Relaxed point defects in SrGeP2O8 (C2/c)

Each is one defect in a periodic cell, named by the atoms that it adds and removes. Nearby atoms may have rearranged, and its site needn't be the most stable one. Unless it was free, the lattice is the bulk crystal's, which may come from another functional.

Te in place of one P atom (Ge10O80P19Sr10Te, charge +1), loosely relaxed in r2SCAN:
120
Lattice="-8.1205 7.615 0.0129 4.7595 7.615 7.1341 3.3609 10.1534 -7.147" pbc="T T T"
O 0.382 12.56 -6.479
O -1.799 13.867 -5.703
P 0.226 11.399 -5.453
Te -3.3 18.993 -5.365
Sr 2.417 8.418 -5.315
P -3.245 13.853 -5.253
Sr 2.409 13.963 -5.301
O -1.228 11.352 -5.016
O -1.312 16.426 -5.049
O -3.531 12.511 -4.528
O -3.703 17.435 -4.526
O 1.263 11.607 -4.378
O 1.18 16.53 -4.37
O 4.517 12.698 -4.176
O -3.423 14.978 -4.196
Ge -2.346 11.395 -3.564
Ge -2.376 16.388 -3.531
O -1.41 17.925 -2.971
O -1.288 7.746 -2.933
O -1.303 12.834 -2.88
O 2.145 8.694 -2.789
O -5.909 11.279 -2.773
O 2.152 13.931 -2.763
O -1.142 10.254 -2.635
O -1.175 15.326 -2.588
O -1.241 20.413 -2.643
O -3.436 11.488 -2.076
O 4.646 14.077 -2.06
O -3.497 16.551 -2.096
P -1.444 8.906 -1.921
P -1.498 13.978 -1.851
P -1.561 19.067 -1.918
Sr 0.817 6.525 -1.762
Sr 0.85 11.709 -1.788
Sr 0.866 16.768 -1.779
P 3.158 8.898 -1.697
P -4.898 11.458 -1.673
P 3.177 14.045 -1.667
P 3.201 19.064 -1.699
O -2.917 8.954 -1.522
O -2.96 14.029 -1.454
O -3.02 19.118 -1.508
O 5.179 16.592 -1.443
O 2.849 10.249 -0.983
O 2.868 20.411 -0.984
O -5.223 12.777 -0.917
O 2.886 15.363 -0.896
O -0.483 3.821 -0.771
O -5.211 7.725 -0.829
O -0.457 8.714 -0.806
O -0.483 13.81 -0.757
O -0.533 18.861 -0.841
O 2.978 7.748 -0.668
O -5.093 10.275 -0.658
O 2.961 12.84 -0.706
O 3.015 17.926 -0.658
O -0.468 23.994 -0.728
Ge -3.93 8.901 -0.048
Ge 4.022 11.415 -0.037
Ge -4.061 13.963 0.013
Ge 4.078 16.516 0.027
O 0.238 1.463 0.482
O -3.026 17.617 0.626
O -2.929 7.475 0.697
O -2.999 12.57 0.724
O 5.12 15.066 0.69
O 0.474 6.468 0.828
O 0.444 11.49 0.798
O 0.524 16.663 0.778
O 0.468 21.644 0.812
O -2.939 4.986 0.886
O -2.822 10.092 0.927
O 5.209 12.559 0.895
O -2.882 15.123 0.93
O 5.281 17.659 0.963
O 2.936 11.329 1.439
O 2.968 6.272 1.473
O 2.994 16.432 1.499
O -4.878 8.821 1.557
P -3.205 6.296 1.677
P -3.187 11.393 1.716
P 4.896 13.872 1.667
P -3.175 16.467 1.651
Sr -0.826 18.785 1.739
Sr -0.791 8.651 1.783
Sr -0.848 13.706 1.798
P 1.518 6.338 1.904
P 1.484 11.37 1.879
P 1.525 16.464 1.883
O 3.514 8.814 2.135
O -4.662 11.335 2.129
O 3.433 13.856 2.056
O 1.193 15.122 2.604
O 1.217 5.026 2.689
O 1.217 10.054 2.668
O -2.103 16.655 2.695
O -2.191 11.555 2.831
O 5.909 13.994 2.777
O 1.34 7.514 2.895
O 1.28 12.556 2.867
O 1.334 17.605 2.919
Ge 2.359 13.961 3.54
Ge 2.395 3.904 3.63
Ge 2.408 8.91 3.598
O -1.167 8.705 4.347
O 3.492 10.303 4.29
O -4.631 12.868 4.302
O -1.247 13.976 4.393
O 3.588 7.743 4.547
O 3.528 12.812 4.465
O 1.256 14.069 5.02
O 1.305 8.964 5.059
Sr -2.423 16.749 5.141
P 3.283 6.422 5.31
P 3.259 11.501 5.261
Sr -2.537 11.68 5.382
P -0.192 14.032 5.467
O 1.788 11.507 5.645
O -0.4 12.819 6.413
Ge 0.682 11.399 7.099

Te in place of one P atom (Ge10O80P19Sr10Te, charge -1), loosely relaxed in r2SCAN:
120
Lattice="-8.1205 7.615 0.0129 4.7595 7.615 7.1341 3.3609 10.1534 -7.147" pbc="T T T"
O 0.284 12.504 -6.462
O 2.86 11.251 -5.931
O -1.837 13.87 -5.707
Sr 2.486 8.743 -5.362
P 0.041 11.376 -5.422
P -3.291 13.917 -5.262
Sr 2.344 13.634 -5.226
O -1.458 11.329 -5.131
O -1.189 16.368 -5.044
O -3.519 17.52 -4.583
O -3.626 12.572 -4.536
O 4.586 12.659 -4.352
O 1.283 16.5 -4.357
O 0.878 11.615 -4.209
O -3.424 15.03 -4.206
Ge -2.435 11.424 -3.6
Ge -2.352 16.5 -3.616
O -1.283 7.749 -2.863
O -1.361 12.84 -2.926
O -1.285 17.886 -2.852
O 2.163 8.793 -2.792
O -1.232 10.26 -2.694
O -5.951 11.261 -2.749
O 2.1 13.834 -2.729
O -1.224 20.42 -2.693
O -1.195 15.336 -2.632
O 4.613 14.065 -2.167
O -3.474 11.507 -2.105
O -3.463 16.602 -2.123
P -1.472 8.953 -1.894
P -1.526 14 -1.91
P -1.498 19.101 -1.914
Sr 0.878 6.639 -1.805
Sr 0.834 16.749 -1.809
P 3.205 8.951 -1.718
P -4.925 11.448 -1.656
Sr 0.784 11.664 -1.738
P 3.176 14.015 -1.694
P 3.179 19.073 -1.723
O -2.986 14.057 -1.495
O -2.954 19.146 -1.478
O -2.915 8.958 -1.425
O 5.175 16.603 -1.436
O 2.895 10.281 -0.956
O 2.879 15.355 -0.954
O 2.862 20.411 -0.994
O -5.149 7.714 -0.854
O -5.236 12.796 -0.931
O -0.452 3.622 -0.759
O -0.411 8.858 -0.83
O -0.518 13.805 -0.807
O -0.469 18.99 -0.812
O -0.454 23.962 -0.836
O 3.005 7.777 -0.71
O 3.01 12.859 -0.667
O 2.977 17.909 -0.71
O -5.054 10.288 -0.646
Ge 4.07 11.44 -0.026
Ge -4.051 13.974 -0.014
Ge 4.039 16.502 0.008
Ge 4.041 21.552 -0.024
Ge -3.91 8.879 0.113
O 0.532 6.57 0.732
O -2.802 7.401 0.675
O -2.947 12.604 0.673
O 5.104 15.08 0.677
O -2.979 17.644 0.663
O 0.491 11.578 0.816
O 0.428 16.551 0.795
O 0.451 21.727 0.782
O -2.864 4.914 0.909
O -2.698 10.145 0.923
O 5.244 12.585 0.94
O -2.866 15.147 0.91
O 5.143 17.638 1.02
O 2.989 6.302 1.448
Te -6.738 8.852 1.371
O 2.976 11.35 1.454
O 2.907 16.39 1.452
P -3.096 6.249 1.682
O -4.744 8.784 1.67
P -3.125 11.433 1.688
P 4.941 13.918 1.691
P -3.171 16.47 1.659
P 1.521 6.338 1.842
Sr -0.787 8.614 1.771
Sr -0.825 13.736 1.783
Sr -0.843 18.796 1.756
P 1.525 11.39 1.893
P 1.458 16.424 1.89
O 3.502 8.823 2.092
O -4.596 11.385 2.061
O 3.484 13.87 2.126
O 1.188 5.012 2.56
O 1.224 10.048 2.622
O 1.199 15.098 2.665
O -2.134 16.631 2.742
O -2.151 11.658 2.817
O 5.96 14.075 2.783
O 1.334 7.49 2.875
O 1.341 12.537 2.922
O 1.24 17.6 2.883
Ge 2.348 3.8 3.477
Ge 2.397 8.888 3.567
Ge 2.406 13.946 3.602
O 3.477 10.29 4.245
O -4.719 12.836 4.23
O -1.191 8.74 4.321
O -1.174 13.961 4.375
O 3.566 7.718 4.491
O 3.59 12.787 4.557
O 1.281 8.958 5.021
O 1.317 14.024 5.065
P 3.254 6.38 5.238
Sr -2.442 16.716 5.211
P 3.288 11.438 5.289
Sr -2.562 11.686 5.367
P -0.146 14.028 5.475
O 1.82 11.463 5.678
O -0.376 12.808 6.413

Te in place of one P atom (Ge10O80P19Sr10Te, atomic moments summing to 0.8 μB), loosely relaxed in r2SCAN:
120
Lattice="-8.1205 7.615 0.0129 4.7595 7.615 7.1341 3.3609 10.1534 -7.147" pbc="T T T"
O 0.33 12.531 -6.47
O 3.131 11.44 -6.429
O -1.822 13.865 -5.701
P 0.143 11.384 -5.439
Sr 2.468 8.58 -5.349
Sr 2.4 13.781 -5.289
P -3.27 13.884 -5.25
O -1.327 11.34 -5.051
O -1.249 16.405 -5.047
O -3.573 12.548 -4.506
O -3.605 17.519 -4.527
O 1.117 11.59 -4.314
O 4.577 12.668 -4.302
O 1.233 16.507 -4.35
O -3.433 15.023 -4.216
Ge -2.386 11.411 -3.563
Ge -2.376 16.463 -3.574
O -1.295 7.751 -2.906
O -1.32 12.83 -2.885
O -1.326 17.889 -2.882
O 2.156 8.739 -2.793
O 2.126 13.878 -2.759
O -5.936 11.247 -2.726
O -1.232 20.409 -2.671
O -1.181 10.258 -2.65
O -1.194 15.328 -2.626
O -3.457 11.483 -2.071
O 4.626 14.062 -2.126
O -3.481 16.569 -2.101
P -1.452 8.923 -1.903
P -1.51 13.997 -1.878
P -1.526 19.082 -1.906
Sr 0.843 6.565 -1.777
Sr 0.828 11.69 -1.771
Sr 0.837 16.757 -1.789
P 3.18 8.919 -1.705
P 3.174 14.025 -1.689
P 3.188 19.069 -1.708
P -4.911 11.439 -1.639
O -2.911 8.953 -1.464
O -2.971 14.04 -1.47
O 5.167 16.59 -1.451
O -2.985 19.126 -1.49
O 2.872 10.257 -0.962
O 2.865 20.413 -0.987
O -5.226 12.776 -0.903
O 2.883 15.353 -0.928
O -0.457 3.783 -0.775
O -5.168 7.718 -0.795
O -0.425 8.762 -0.819
O -0.493 13.835 -0.78
O -0.501 18.945 -0.809
O -0.474 23.952 -0.786
O 2.988 7.753 -0.691
O 2.981 12.841 -0.697
O 2.993 17.918 -0.681
O -5.069 10.27 -0.613
Ge 4.044 11.426 -0.029
Ge -4.052 13.971 0.007
Ge 4.059 16.507 0.011
Ge -3.884 8.889 0.059
O -2.838 7.424 0.691
O -2.957 12.597 0.703
O 5.121 15.082 0.685
O -3.001 17.639 0.662
O 0.515 6.527 0.778
O 0.464 11.517 0.799
O 0.474 16.632 0.789
O 0.449 21.669 0.808
O -2.9 4.94 0.911
O -2.723 10.132 0.927
O 5.222 12.579 0.914
O -2.875 15.146 0.93
O 5.218 17.65 0.979
O 2.952 11.347 1.449
O 2.988 6.292 1.472
Te -6.641 8.838 1.529
O 2.95 16.419 1.471
P -3.145 6.265 1.69
O -4.729 8.805 1.673
P -3.134 11.424 1.708
P 4.917 13.901 1.676
P -3.178 16.476 1.673
Sr -0.768 8.627 1.776
Sr -0.841 13.733 1.799
Sr -0.843 18.798 1.77
P 1.526 6.338 1.875
P 1.498 11.38 1.883
P 1.493 16.458 1.884
O 3.496 8.827 2.115
O -4.607 11.364 2.091
O 3.455 13.877 2.082
O 1.203 5.011 2.611
O 1.191 15.12 2.626
O 1.222 10.059 2.66
O -2.138 16.648 2.75
O -2.155 11.624 2.834
O 5.935 14.039 2.777
O 1.336 7.496 2.895
O 1.294 12.56 2.877
O 1.298 17.611 2.907
Ge 2.368 3.833 3.539
Ge 2.4 8.897 3.589
Ge 2.371 13.961 3.56
O -1.179 8.722 4.335
O 3.487 10.287 4.293
O -4.686 12.839 4.257
O -1.228 14.005 4.412
O 3.572 7.717 4.515
O 3.544 12.802 4.479
O 1.293 8.96 5.047
O 1.276 14.057 5.036
Sr -2.49 16.717 5.239
P 3.26 6.385 5.266
P 3.271 11.485 5.271
Sr -2.56 11.679 5.381
P -0.173 14.04 5.486
O 1.804 11.495 5.667
O -0.391 12.812 6.415
Ge 0.679 11.401 7.115

Te in place of one P atom (Ge10O80P19Sr10Te, charge +1), loosely relaxed in HSE06:
120
Lattice="-8.1205 7.615 0.0129 4.7595 7.615 7.1341 3.3609 10.1534 -7.147" pbc="T T T"
O 0.369 12.563 -6.468
O -1.807 13.868 -5.72
P 0.227 11.4 -5.449
Te -3.311 18.991 -5.363
Sr 2.422 8.417 -5.315
P -3.245 13.852 -5.259
Sr 2.389 13.978 -5.299
O -1.221 11.353 -4.999
O -1.311 16.424 -5.035
O -3.521 12.513 -4.533
O -3.702 17.433 -4.524
O 1.262 11.611 -4.38
O 1.173 16.524 -4.365
O 4.507 12.708 -4.191
O -3.419 14.979 -4.209
Ge -2.344 11.394 -3.562
Ge -2.373 16.378 -3.526
O -1.42 17.922 -2.968
O -1.294 7.747 -2.921
O -1.304 12.83 -2.865
O 2.15 8.691 -2.789
O -5.904 11.278 -2.773
O 2.154 13.932 -2.762
O -1.15 10.252 -2.623
O -1.179 15.32 -2.578
O -1.254 20.41 -2.638
O -3.44 11.492 -2.088
O 4.639 14.081 -2.071
O -3.5 16.546 -2.106
P -1.443 8.905 -1.913
P -1.568 19.064 -1.921
Sr 0.816 6.533 -1.758
Sr 0.852 11.707 -1.79
P -1.494 13.975 -1.842
Sr 0.866 16.774 -1.778
P 3.16 8.895 -1.7
P -4.895 11.457 -1.676
P 3.176 14.046 -1.669
P 3.205 19.064 -1.699
O -2.909 8.952 -1.505
O -3.02 19.113 -1.502
O -2.95 14.026 -1.438
O 5.187 16.592 -1.428
O 2.856 10.243 -0.989
O 2.873 20.408 -0.988
O -5.213 12.778 -0.926
O 2.893 15.361 -0.897
O -0.487 3.836 -0.766
O -5.2 7.722 -0.845
O -0.458 8.71 -0.803
O -0.481 13.809 -0.752
O -0.54 18.857 -0.85
O 2.986 7.744 -0.677
O -5.084 10.275 -0.67
O 2.967 12.838 -0.718
O 3.023 17.925 -0.666
O -0.468 23.99 -0.727
Ge -3.937 8.9 -0.047
Ge 4.022 11.413 -0.039
Ge -4.061 13.962 0.015
Ge 4.081 16.518 0.029
O 0.256 1.466 0.469
O -3.031 17.617 0.633
O -2.942 7.48 0.717
O -3.009 12.569 0.737
O 5.115 15.064 0.702
O 0.477 6.472 0.834
O 0.448 11.484 0.795
O 0.53 16.667 0.777
O 0.466 21.638 0.813
O -2.953 4.993 0.891
O -2.837 10.09 0.938
O 5.202 12.56 0.896
O -2.887 15.126 0.934
O 5.275 17.663 0.97
O 2.931 11.331 1.422
O 2.964 6.276 1.463
O -4.902 8.818 1.537
O 2.991 16.435 1.488
P -3.211 6.298 1.685
P -3.195 11.391 1.722
P 4.898 13.869 1.67
P -3.175 16.468 1.652
Sr -0.822 18.776 1.737
Sr -0.791 8.651 1.781
Sr -0.848 13.694 1.799
P 1.522 6.342 1.905
P 1.486 11.369 1.873
P 1.528 16.465 1.878
O 3.523 8.816 2.15
O -4.663 11.331 2.142
O 3.442 13.854 2.069
O 1.204 15.123 2.591
O 1.224 5.034 2.687
O 1.23 10.057 2.662
O -2.103 16.657 2.69
O -2.198 11.553 2.831
O 1.288 12.558 2.849
O 5.91 13.994 2.775
O 1.348 7.52 2.887
O 1.342 17.606 2.909
Ge 2.36 13.961 3.539
Ge 2.394 3.909 3.632
Ge 2.412 8.913 3.602
O 3.488 10.305 4.303
O -4.639 12.866 4.314
O -1.16 8.702 4.352
O -1.239 13.974 4.383
O 3.521 12.811 4.469
O 3.583 7.739 4.555
O 1.303 8.965 5.049
O 1.253 14.067 5.003
Sr -2.422 16.751 5.131
P 3.284 6.422 5.316
P 3.259 11.505 5.268
Sr -2.533 11.691 5.381
P -0.19 14.033 5.456
O 1.794 11.507 5.655
O -0.394 12.818 6.393
Ge 0.681 11.401 7.094

Te in place of one P atom (Ge10O80P19Sr10Te, atomic moments summing to 0.8 μB), loosely relaxed in HSE06:
120
Lattice="-8.1205 7.615 0.0129 4.7595 7.615 7.1341 3.3609 10.1534 -7.147" pbc="T T T"
O 0.318 12.532 -6.46
O 3.148 11.449 -6.429
O -1.832 13.866 -5.719
P 0.138 11.383 -5.437
Sr 2.472 8.58 -5.344
Sr 2.396 13.775 -5.284
P -3.271 13.884 -5.256
O -1.327 11.338 -5.041
O -1.244 16.403 -5.033
O -3.566 12.549 -4.517
O -3.588 17.515 -4.537
O 1.106 11.591 -4.314
O 4.589 12.673 -4.326
O 1.229 16.498 -4.345
O -3.428 15.022 -4.226
Ge -2.388 11.409 -3.564
Ge -2.374 16.458 -3.573
O -1.302 7.752 -2.892
O -1.328 12.828 -2.874
O -1.334 17.887 -2.871
O 2.162 8.739 -2.791
O 2.131 13.877 -2.757
O -5.932 11.243 -2.724
O -1.242 20.405 -2.666
O -1.191 10.257 -2.639
O -1.201 15.325 -2.615
O -3.465 11.483 -2.084
O 4.622 14.063 -2.138
O -3.483 16.568 -2.112
P -1.455 8.925 -1.895
P -1.508 13.994 -1.872
P -1.527 19.082 -1.903
Sr 0.843 6.575 -1.777
Sr 0.83 11.695 -1.774
Sr 0.839 16.763 -1.789
P 3.183 8.918 -1.707
P 3.177 14.024 -1.692
P 3.19 19.068 -1.711
P -4.912 11.436 -1.638
O -2.963 14.036 -1.456
O -2.981 19.122 -1.478
O -2.905 8.953 -1.443
O 5.173 16.589 -1.437
O 2.879 10.253 -0.966
O 2.87 20.41 -0.994
O -5.217 12.773 -0.909
O 2.889 15.347 -0.93
O -0.459 3.783 -0.776
O -5.166 7.716 -0.801
O -0.43 8.765 -0.815
O -0.495 13.831 -0.777
O -0.502 18.944 -0.812
O -0.476 23.951 -0.788
O 2.997 7.751 -0.699
O 2.989 12.84 -0.706
O 3 17.916 -0.692
O -5.066 10.269 -0.618
Ge 4.044 11.426 -0.03
Ge -4.051 13.971 0.006
Ge 4.057 16.507 0.012
Ge -3.89 8.888 0.065
O -2.846 7.427 0.709
O -2.964 12.6 0.717
O 5.113 15.083 0.697
O -3.007 17.64 0.671
O 0.519 6.531 0.779
O 0.467 11.516 0.798
O 0.476 16.63 0.788
O 0.45 21.668 0.806
O -2.911 4.943 0.916
O -2.734 10.133 0.941
O 5.215 12.581 0.919
O -2.88 15.149 0.932
O 5.209 17.652 0.984
O 2.946 11.349 1.434
O 2.983 6.296 1.459
Te -6.628 8.838 1.519
O 2.944 16.42 1.458
P -3.145 6.264 1.697
O -4.731 8.805 1.666
P -3.138 11.425 1.714
P 4.917 13.9 1.681
P -3.179 16.475 1.672
Sr -0.772 8.624 1.777
Sr -0.839 13.726 1.8
Sr -0.839 18.791 1.765
P 1.528 6.34 1.872
P 1.499 11.381 1.877
P 1.492 16.456 1.88
O 3.504 8.826 2.13
O -4.605 11.365 2.104
O 3.462 13.875 2.095
O 1.213 5.017 2.606
O 1.198 15.12 2.616
O 1.231 10.061 2.65
O -2.14 16.649 2.744
O -2.161 11.626 2.836
O 5.935 14.04 2.777
O 1.343 7.501 2.882
O 1.301 12.561 2.865
O 1.3 17.608 2.898
Ge 2.366 3.834 3.538
Ge 2.4 8.899 3.59
Ge 2.371 13.963 3.56
O -1.174 8.722 4.336
O 3.48 10.291 4.3
O -4.692 12.838 4.268
O -1.224 14.005 4.407
O 3.564 7.715 4.524
O 3.535 12.801 4.486
O 1.289 8.962 5.036
O 1.268 14.059 5.022
Sr -2.492 16.728 5.22
P 3.258 6.384 5.27
P 3.271 11.487 5.275
Sr -2.558 11.684 5.382
P -0.175 14.044 5.482
O 1.81 11.494 5.677
O -0.384 12.813 6.4
Ge 0.678 11.4 7.111

Te in place of one P atom (Ge10O80P19Sr10Te, charge -1), loosely relaxed in HSE06:
120
Lattice="-8.1205 7.615 0.0129 4.7595 7.615 7.1341 3.3609 10.1534 -7.147" pbc="T T T"
O 0.27 12.503 -6.453
O 2.876 11.259 -5.916
O -1.85 13.87 -5.727
Sr 2.492 8.767 -5.362
P 0.037 11.376 -5.418
P -3.295 13.915 -5.269
Sr 2.345 13.614 -5.221
O -1.456 11.328 -5.118
O -1.183 16.363 -5.029
O -3.5 17.513 -4.597
O -3.621 12.572 -4.547
O 4.61 12.671 -4.386
O 1.279 16.492 -4.354
O 0.87 11.614 -4.207
O -3.422 15.029 -4.219
Ge -2.439 11.424 -3.6
Ge -2.354 16.496 -3.617
O -1.296 7.75 -2.852
O -1.37 12.84 -2.918
O 2.168 8.79 -2.791
O -1.295 17.884 -2.844
O -1.248 10.259 -2.684
O -5.949 11.256 -2.742
O 2.106 13.836 -2.729
O -1.233 20.416 -2.685
O -1.202 15.336 -2.623
O 4.608 14.066 -2.182
O -3.485 11.507 -2.115
O -3.468 16.601 -2.135
P -1.478 8.953 -1.887
P -1.526 13.999 -1.907
P -1.498 19.099 -1.91
Sr 0.875 6.648 -1.805
Sr 0.836 16.755 -1.812
P 3.207 8.95 -1.719
P -4.927 11.446 -1.653
Sr 0.784 11.671 -1.743
P 3.179 14.015 -1.697
P 3.182 19.072 -1.727
O -2.979 14.055 -1.482
O -2.948 19.143 -1.466
O -2.913 8.957 -1.404
O 5.182 16.603 -1.42
O 2.904 10.278 -0.961
O 2.888 15.351 -0.955
O 2.868 20.411 -1.006
O -5.15 7.711 -0.853
O -5.229 12.793 -0.933
O -0.453 3.624 -0.76
O -0.417 8.858 -0.829
O -0.519 13.801 -0.81
O -0.471 18.985 -0.813
O -0.455 23.964 -0.835
O 3.015 7.776 -0.718
O 3.02 12.858 -0.678
O 2.987 17.908 -0.721
O -5.057 10.286 -0.647
Ge 4.071 11.441 -0.027
Ge -4.049 13.974 -0.014
Ge 4.039 16.502 0.01
Ge 4.04 21.552 -0.027
Ge -3.915 8.878 0.122
O 0.538 6.573 0.733
O -2.81 7.398 0.692
O -2.951 12.608 0.687
O 5.101 15.084 0.692
O -2.986 17.646 0.671
O 0.495 11.575 0.813
O 0.431 16.552 0.791
O 0.448 21.726 0.779
O -2.873 4.909 0.917
O -2.704 10.147 0.939
O 5.238 12.589 0.943
O -2.869 15.15 0.913
O 5.131 17.64 1.028
O 2.987 6.306 1.436
Te -6.729 8.846 1.368
O 2.971 11.35 1.44
O 2.899 16.391 1.439
P -3.097 6.242 1.688
O -4.751 8.785 1.664
P -3.123 11.436 1.694
P 4.942 13.918 1.695
P -3.17 16.47 1.659
P 1.525 6.342 1.838
Sr -0.788 8.608 1.77
Sr -0.822 13.725 1.781
Sr -0.838 18.794 1.752
P 1.526 11.389 1.887
P 1.456 16.423 1.884
O 3.512 8.822 2.107
O -4.587 11.389 2.075
O 3.492 13.869 2.138
O 1.201 5.019 2.554
O 1.234 10.049 2.614
O 1.204 15.097 2.653
O -2.134 16.633 2.737
O -2.153 11.661 2.822
O 5.96 14.077 2.783
O 1.343 7.494 2.864
O 1.345 12.538 2.908
O 1.245 17.597 2.874
Ge 2.35 3.801 3.476
Ge 2.398 8.89 3.567
Ge 2.404 13.945 3.601
O -4.723 12.836 4.243
O -1.185 8.736 4.32
O 3.472 10.29 4.256
O -1.176 13.966 4.374
O 3.558 7.717 4.5
O 3.58 12.785 4.561
O 1.278 8.958 5.009
O 1.306 14.027 5.049
P 3.253 6.381 5.244
Sr -2.445 16.726 5.191
P 3.288 11.439 5.293
Sr -2.565 11.696 5.37
P -0.15 14.031 5.472
O 1.826 11.461 5.689
O -0.37 12.808 6.4
